Relaxed structures from a DFT study of one HCl molecule in amorphous SiO2 of low density

They can include metastable forms, forms that only their symmetry keeps from distorting, and reference structures, such as a clean host or a free molecule. Many lattices were held, and may come from another functional. Learned potentials proposed many of the starting structures, and made any amorphous part.

A cell of the film with one added HCl (1 Cl, 1 H, 72 O and 36 Si atoms), relaxed in r2SCAN+rVV10:
110
Lattice="12.318 -0.1508 -0.2036 -0.1481 12.188 0.2682 -0.2065 0.2695 12.4608" pbc="T T T"
O 3.628 2.76 0.287
O 5.882 11.706 0.331
Si 11.79 1.926 0.433
O 5.237 9.149 0.446
O 9.292 11.193 0.507
Si 12.047 7.132 0.584
O 1.074 2.358 0.729
O 6.137 2.034 0.812
O 10.885 3.181 0.84
O 3.431 11.031 0.828
Si 5.062 3.246 0.856
Si 10.449 4.706 1.015
O 11.811 5.591 1.032
Si 4.27 7.99 1.045
Si 10.817 11.35 1.059
O 11.316 0.659 1.342
O 5.156 6.958 1.883
O 0.002 8.118 2.115
O 3.223 8.734 2.053
Si 2.85 10.319 2.157
O 11.056 10.258 2.222
O 1.254 10.47 2.169
O 4.934 3.711 2.384
O 9.609 4.826 2.384
O 7.551 6.499 2.838
Si 0.072 9.562 2.793
Cl 8.011 0.576 3.16
Si 6.013 6.872 3.239
H 7.945 1.856 3.288
Si 8.418 5.225 3.369
O 7.373 3.964 3.526
O 3.423 10.986 3.509
Si 5.744 4.065 3.73
O 5.445 5.616 4.117
O 5.927 8.241 4.1
O 0.355 9.247 4.343
O 3.526 1.006 4.667
O 9.07 5.639 4.79
O 5.273 3.051 4.869
Si 3.092 11.608 4.967
O 1.547 11.298 5.417
Si 4.293 2.044 5.645
O 9.958 8.068 5.589
Si 6.344 8.501 5.658
Si 0.966 9.801 5.732
Si 8.963 6.799 5.894
O 7.067 9.936 5.863
O 7.421 7.332 6.009
O 4.03 10.853 6.063
O 2.254 8.957 6.304
O 9.588 10.548 6.448
O 3.196 2.932 6.452
O 7.69 0.144 6.636
O 5.197 1.138 6.619
O 4.972 8.462 6.551
O 12.038 9.584 6.557
Si 10.471 9.195 6.67
Si 3.721 9.465 6.86
Si 8.041 10.78 6.857
O 9.431 6.184 7.33
Si 6.43 0.67 7.523
Si 2.901 3.033 8.036
O 10.182 8.542 8.137
O 7.918 10.221 8.38
O 1.882 1.857 8.457
O 6.808 1.932 8.481
O 2.26 4.452 8.52
O 3.628 9.703 8.454
Si 9.384 7.196 8.6
O 4.321 2.813 8.767
O 5.82 11.622 8.767
O 7.794 7.405 8.868
Si 5.747 2.644 9.483
Si 6.782 10.522 9.493
O 2.189 11.614 9.539
Si 1.605 0.805 9.643
O 0.024 0.444 9.668
Si 3.069 10.308 9.842
O 6.13 9.101 9.914
O 6.309 4.079 9.988
Si 2.374 5.029 10.04
O 10.008 6.674 9.996
O 1.876 6.556 10.195
Si 6.954 7.745 10.204
O 3.919 5.008 10.419
O 9.635 12.265 10.483
O 5.901 6.622 10.61
O 2.195 9.158 10.575
Si 11.309 0.353 10.678
O 5.453 1.709 10.77
Si 5.433 5.126 10.881
O 4.224 10.824 10.86
O 7.407 11.061 10.872
O 2.06 1.446 11.077
O 1.609 4.046 11.083
O 11.312 1.843 11.331
Si 2.036 7.73 11.304
O 8.055 7.81 11.403
Si 9.446 6.986 11.499
Si 8.459 12.042 11.583
O 7.852 1.235 11.72
Si 1.997 2.775 12.029
Si 6.277 1.27 12.093
O 0.724 7.726 12.216
O 11.526 11.479 12.151
O 9.309 5.558 12.271
O 3.304 7.48 12.302
O 10.484 7.915 12.316
O 5.479 4.736 12.447
Si 4.553 10.895 12.436

A cell of the film with one added HCl (1 Cl, 1 H, 72 O and 36 Si atoms), relaxed in r2SCAN+rVV10:
110
Lattice="12.318 -0.1508 -0.2036 -0.1481 12.188 0.2682 -0.2065 0.2695 12.4608" pbc="T T T"
O 3.638 2.738 0.299
O 5.885 11.698 0.312
Si 11.787 1.929 0.431
O 5.239 9.146 0.439
O 9.292 11.2 0.506
Si 12.047 7.137 0.59
O 1.073 2.346 0.732
O 6.151 2.009 0.803
O 10.885 3.187 0.831
O 3.433 11.029 0.824
Si 5.076 3.222 0.859
Si 10.445 4.71 1.012
O 11.808 5.594 1.024
Si 4.27 7.989 1.041
Si 10.819 11.352 1.056
O 11.303 0.665 1.341
O 5.174 6.961 1.866
O -0.016 8.121 2.124
O 3.238 8.737 2.058
Si 2.854 10.318 2.156
O 11.058 10.268 2.225
O 1.257 10.462 2.17
O 4.975 3.669 2.391
O 9.608 4.833 2.381
Si 0.069 9.564 2.797
O 7.557 6.501 2.86
Cl 2.131 5.471 2.985
Si 6.017 6.87 3.229
Si 8.434 5.227 3.385
O 3.424 10.996 3.504
O 7.385 3.991 3.579
H 3.274 5.615 3.556
Si 5.765 4.05 3.739
O 5.396 5.611 4.082
O 5.916 8.231 4.101
O 0.346 9.255 4.349
O 3.526 1.011 4.665
O 9.11 5.657 4.79
O 5.264 3.066 4.891
Si 3.092 11.612 4.964
O 1.549 11.302 5.417
O 9.956 8.089 5.597
Si 4.279 2.051 5.65
Si 6.344 8.492 5.655
Si 0.965 9.806 5.734
Si 8.975 6.809 5.896
O 7.073 9.925 5.852
O 7.423 7.322 6.002
O 4.034 10.851 6.054
O 2.254 8.959 6.3
O 3.177 2.936 6.451
O 9.587 10.563 6.454
O 7.668 0.136 6.613
O 5.179 1.137 6.623
O 4.974 8.46 6.55
O 12.041 9.597 6.565
Si 10.473 9.211 6.679
Si 3.723 9.465 6.854
Si 8.034 10.775 6.854
O 9.442 6.199 7.334
Si 6.42 0.668 7.517
Si 2.895 3.041 8.038
O 10.18 8.558 8.145
O 3.629 9.704 8.447
O 7.909 10.217 8.375
O 1.885 1.86 8.466
O 6.807 1.933 8.469
O 2.254 4.456 8.529
Si 9.387 7.207 8.605
O 4.324 2.828 8.753
O 5.82 11.623 8.768
O 7.796 7.407 8.87
Si 5.748 2.648 9.47
Si 6.775 10.516 9.491
O 2.19 11.614 9.534
Si 1.61 0.804 9.648
O 0.029 0.444 9.669
Si 3.065 10.304 9.836
O 6.123 9.095 9.91
O 6.311 4.078 9.986
O 10.012 6.684 10
Si 2.374 5.028 10.051
O 1.865 6.55 10.208
Si 6.955 7.744 10.207
O 3.923 5.014 10.42
O 9.643 12.253 10.476
O 5.912 6.615 10.624
O 2.19 9.154 10.563
Si 11.312 0.352 10.677
O 5.447 1.706 10.752
Si 5.437 5.12 10.886
O 4.22 10.817 10.854
O 7.414 11.047 10.866
O 2.065 1.438 11.084
O 1.621 4.038 11.095
O 11.308 1.842 11.329
Si 2.031 7.732 11.307
O 8.059 7.822 11.403
Si 9.447 6.994 11.502
Si 8.464 12.033 11.572
O 7.851 1.227 11.694
Si 2.005 2.766 12.041
Si 6.277 1.261 12.067
O 0.724 7.744 12.224
O 11.531 11.481 12.152
O 9.304 5.565 12.27
O 3.306 7.487 12.294
O 10.484 7.922 12.32
O 5.483 4.716 12.448
Si 4.55 10.889 12.428

A cell of the film with one added HCl (1 Cl, 1 H, 72 O and 36 Si atoms), relaxed in r2SCAN+rVV10:
110
Lattice="12.318 -0.1508 -0.2036 -0.1481 12.188 0.2682 -0.2065 0.2695 12.4608" pbc="T T T"
O 3.629 2.761 0.308
O 5.886 11.698 0.317
Si 11.788 1.929 0.435
O 5.24 9.143 0.45
O 9.295 11.211 0.511
Si 12.048 7.127 0.588
O 1.081 2.38 0.748
O 6.134 2.008 0.815
O 10.884 3.18 0.84
O 3.434 11.026 0.829
Si 5.079 3.238 0.862
Si 10.444 4.709 1.015
O 11.813 5.584 1.019
Si 4.272 7.981 1.048
Si 10.824 11.346 1.057
O 11.326 0.658 1.341
O 5.158 6.951 1.881
O -0.004 8.111 2.121
O 3.223 8.727 2.052
Si 2.851 10.31 2.158
O 11.058 10.257 2.221
O 1.254 10.462 2.169
H 1.619 3.382 2.424
O 4.97 3.709 2.382
O 9.601 4.837 2.377
Si 0.071 9.555 2.796
O 7.55 6.509 2.851
Si 6.008 6.867 3.243
Si 8.419 5.229 3.378
Cl 1.764 4.063 3.51
O 3.423 10.981 3.509
O 7.375 3.989 3.563
Si 5.752 4.069 3.743
O 5.428 5.621 4.123
O 5.916 8.241 4.1
O 0.351 9.245 4.347
O 3.523 1.002 4.659
O 9.099 5.658 4.783
O 5.26 3.057 4.875
Si 3.091 11.605 4.966
O 1.546 11.296 5.415
Si 4.274 2.05 5.638
O 9.956 8.087 5.591
Si 6.341 8.493 5.655
Si 0.964 9.801 5.734
Si 8.971 6.809 5.89
O 7.066 9.929 5.859
O 7.423 7.328 6.004
O 4.029 10.848 6.061
O 2.251 8.956 6.306
O 3.177 2.927 6.454
O 9.584 10.561 6.45
O 7.666 0.137 6.612
O 5.175 1.138 6.618
O 4.973 8.458 6.555
O 12.037 9.596 6.561
Si 10.47 9.209 6.674
Si 3.721 9.46 6.858
Si 8.033 10.777 6.855
O 9.441 6.197 7.328
Si 6.414 0.667 7.511
Si 2.894 3.037 8.036
O 10.18 8.557 8.141
O 7.916 10.226 8.38
O 1.878 1.864 8.476
O 6.802 1.928 8.469
O 2.256 4.457 8.522
O 3.627 9.7 8.453
Si 9.388 7.205 8.599
O 4.317 2.819 8.762
O 5.816 11.62 8.764
O 7.797 7.41 8.867
Si 5.746 2.646 9.469
Si 6.779 10.523 9.493
O 2.201 11.618 9.543
Si 1.609 0.803 9.65
O 0.031 0.433 9.669
Si 3.071 10.304 9.842
O 6.132 9.102 9.917
O 6.311 4.08 9.97
Si 2.376 5.033 10.041
O 10.013 6.682 9.993
O 1.872 6.555 10.2
Si 6.958 7.745 10.204
O 3.922 5.009 10.42
O 9.643 12.277 10.487
O 5.907 6.618 10.61
O 2.191 9.158 10.574
Si 11.318 0.35 10.679
O 5.448 1.714 10.76
Si 5.439 5.121 10.874
O 4.227 10.813 10.861
O 7.416 11.063 10.867
O 2.054 1.439 11.094
O 1.616 4.045 11.087
O 11.344 1.842 11.332
Si 2.036 7.731 11.307
O 8.059 7.811 11.403
Si 9.45 6.985 11.497
Si 8.462 12.047 11.58
O 7.848 1.237 11.711
Si 2.009 2.777 12.03
Si 6.271 1.265 12.078
O 11.53 11.474 12.15
O 0.727 7.732 12.223
O 9.311 5.554 12.261
O 3.308 7.479 12.298
O 10.486 7.913 12.319
O 5.495 4.713 12.434
Si 4.554 10.885 12.436

A cell of the film with one added HCl (1 Cl, 1 H, 72 O and 36 Si atoms), relaxed in r2SCAN+rVV10:
110
Lattice="12.318 -0.1508 -0.2036 -0.1481 12.188 0.2682 -0.2065 0.2695 12.4608" pbc="T T T"
O 5.714 4.408 0.032
O 3.669 2.681 0.298
O 5.947 11.633 0.348
Si 11.816 1.884 0.417
O 5.269 9.101 0.419
O 9.327 11.123 0.484
Si 12.092 7.107 0.575
O 1.104 2.288 0.727
O 6.179 1.96 0.83
O 10.93 3.153 0.821
O 3.476 10.999 0.814
Si 5.098 3.17 0.883
Si 10.495 4.68 0.989
O 11.861 5.562 1.005
Si 4.3 7.956 1.037
Si 10.85 11.302 1.038
O 11.315 0.62 1.32
O 5.192 6.921 1.858
O 0.046 8.083 2.114
O 3.275 8.715 2.057
O 11.098 10.221 2.209
Si 2.895 10.299 2.151
O 1.297 10.437 2.161
O 9.65 4.82 2.349
O 4.963 3.628 2.409
O 7.593 6.491 2.813
Si 0.115 9.53 2.787
Si 6.051 6.841 3.211
Si 8.457 5.209 3.339
O 7.416 3.965 3.514
O 3.457 10.993 3.496
Si 5.797 4.033 3.73
O 5.471 5.59 4.077
O 5.963 8.22 4.063
O 0.392 9.229 4.342
O 3.558 1.01 4.673
O 9.126 5.645 4.749
O 5.332 3.031 4.882
Si 3.122 11.612 4.957
O 1.579 11.29 5.402
O 10.054 8.056 5.561
Si 6.397 8.522 5.603
Si 4.345 2.035 5.654
Si 1.01 9.79 5.725
Si 9.034 6.806 5.848
O 7.111 9.967 5.784
O 7.51 7.388 5.974
O 4.062 10.86 6.051
O 2.305 8.951 6.287
O 9.628 10.53 6.435
O 3.265 2.925 6.479
O 5.043 8.494 6.52
O 7.739 0.125 6.643
O 5.242 1.11 6.617
O 12.089 9.577 6.563
Si 10.522 9.184 6.659
Si 3.773 9.464 6.84
Si 8.075 10.758 6.83
Cl 5.48 5.371 7.331
O 9.463 6.171 7.291
Si 6.468 0.639 7.526
H 6.497 6.024 7.781
Si 2.936 2.988 8.059
O 10.189 8.526 8.117
O 7.922 10.144 8.331
O 1.891 1.815 8.43
O 3.68 9.683 8.437
O 6.832 1.886 8.505
O 2.3 4.404 8.549
Si 9.414 7.165 8.573
O 5.855 11.571 8.744
O 4.319 2.713 8.838
O 7.805 7.301 8.856
Si 5.766 2.574 9.517
Si 6.807 10.462 9.464
O 2.229 11.58 9.526
Si 1.634 0.767 9.624
O 0.056 0.397 9.652
Si 3.117 10.28 9.827
O 6.164 9.037 9.896
O 10.056 6.659 9.965
O 6.34 3.987 10.068
Si 2.416 4.989 10.064
O 1.908 6.515 10.199
Si 6.99 7.689 10.211
O 3.957 4.973 10.46
O 9.672 12.216 10.468
O 2.25 9.122 10.554
Si 11.344 0.313 10.663
O 5.97 6.552 10.656
O 5.484 1.611 10.788
O 4.272 10.796 10.846
O 7.447 11.008 10.834
Si 5.47 5.062 10.927
O 2.088 1.41 11.057
O 1.649 4.012 11.113
O 11.342 1.805 11.313
Si 2.072 7.701 11.293
O 8.119 7.798 11.374
Si 9.504 6.962 11.475
Si 8.495 11.981 11.563
O 7.895 1.172 11.723
Si 2.035 2.722 12.034
Si 6.321 1.203 12.106
O 11.567 11.443 12.137
O 9.366 5.529 12.232
O 0.758 7.724 12.201
O 3.326 7.444 12.302
O 10.529 7.891 12.306
Si 4.596 10.852 12.424

A cell of the film with one added HCl (1 Cl, 1 H, 72 O and 36 Si atoms), relaxed in r2SCAN+rVV10:
110
Lattice="12.318 -0.1508 -0.2036 -0.1481 12.188 0.2682 -0.2065 0.2695 12.4608" pbc="T T T"
O 3.598 2.747 0.257
O 5.845 11.712 0.274
Si 11.749 1.933 0.396
O 5.195 9.156 0.394
O 9.253 11.195 0.473
Si 11.998 7.155 0.55
O 1.035 2.339 0.685
O 6.111 2.023 0.772
Si 5.037 3.238 0.821
O 10.851 3.202 0.762
O 3.394 11.039 0.788
Si 10.407 4.727 0.961
O 11.774 5.606 0.974
Si 4.231 7.997 1.002
Si 10.776 11.353 1.03
O 11.256 0.673 1.303
O 5.127 6.966 1.827
O 3.195 8.744 2.02
O -0.049 8.123 2.093
Si 2.814 10.326 2.119
O 1.216 10.469 2.128
O 11.02 10.274 2.2
O 4.913 3.705 2.346
O 9.574 4.84 2.332
O 7.521 6.517 2.794
Si 0.034 9.569 2.764
Si 5.98 6.88 3.187
Si 8.387 5.238 3.327
O 7.34 3.997 3.505
O 3.38 11.005 3.468
Si 5.719 4.077 3.694
O 5.889 8.254 4.044
O 5.397 5.632 4.063
O 0.319 9.261 4.313
O 3.483 1.026 4.623
O 9.058 5.671 4.737
O 5.224 3.077 4.837
Si 3.05 11.628 4.927
O 1.506 11.318 5.378
O 9.923 8.103 5.539
Si 4.244 2.067 5.605
Si 6.306 8.512 5.601
Si 0.927 9.823 5.7
Si 8.935 6.827 5.842
O 7.025 9.95 5.807
O 7.388 7.35 5.955
O 3.991 10.869 6.018
O 2.214 8.977 6.269
O 3.142 2.947 6.413
O 9.543 10.578 6.398
O 4.935 8.475 6.495
O 11.996 9.616 6.521
O 7.631 0.155 6.571
O 5.143 1.152 6.577
Si 10.428 9.226 6.625
Si 3.687 9.478 6.812
Si 7.993 10.794 6.807
O 9.402 6.221 7.281
Si 6.383 0.688 7.474
Si 2.851 3.048 7.998
O 10.128 8.579 8.091
O 7.872 10.235 8.329
O 1.838 1.866 8.421
O 6.762 1.952 8.425
O 3.604 9.71 8.407
O 2.209 4.463 8.49
Si 9.346 7.223 8.558
O 4.273 2.827 8.726
O 5.783 11.641 8.727
Cl 10.111 3.53 8.841
O 7.753 7.409 8.83
Si 5.707 2.666 9.429
Si 6.737 10.531 9.445
O 2.156 11.617 9.481
O -0.005 0.431 9.637
Si 1.575 0.805 9.599
Si 3.034 10.311 9.792
H 10.501 2.994 9.948
O 6.258 4.103 9.933
O 6.083 9.11 9.86
Si 2.321 5.034 10.011
O 9.984 6.743 9.962
O 1.806 6.554 10.178
Si 6.909 7.755 10.162
O 3.868 5.027 10.39
O 9.608 12.241 10.449
O 2.159 9.16 10.519
Si 11.28 0.326 10.642
O 5.854 6.636 10.581
O 5.423 1.728 10.719
Si 5.386 5.137 10.841
O 4.18 10.834 10.814
O 7.371 11.055 10.827
O 2.029 1.438 11.038
O 1.571 4.037 11.054
O 11.264 1.832 11.289
Si 1.983 7.743 11.268
O 8.006 7.835 11.365
Si 9.403 7.02 11.46
Si 8.422 12.031 11.541
O 7.821 1.231 11.67
Si 6.242 1.276 12.036
Si 1.971 2.766 11.993
O 11.499 11.48 12.131
O 9.27 5.582 12.217
O 0.671 7.777 12.182
O 3.249 7.491 12.267
O 10.428 7.945 12.301
O 5.444 4.726 12.402
Si 4.511 10.902 12.389
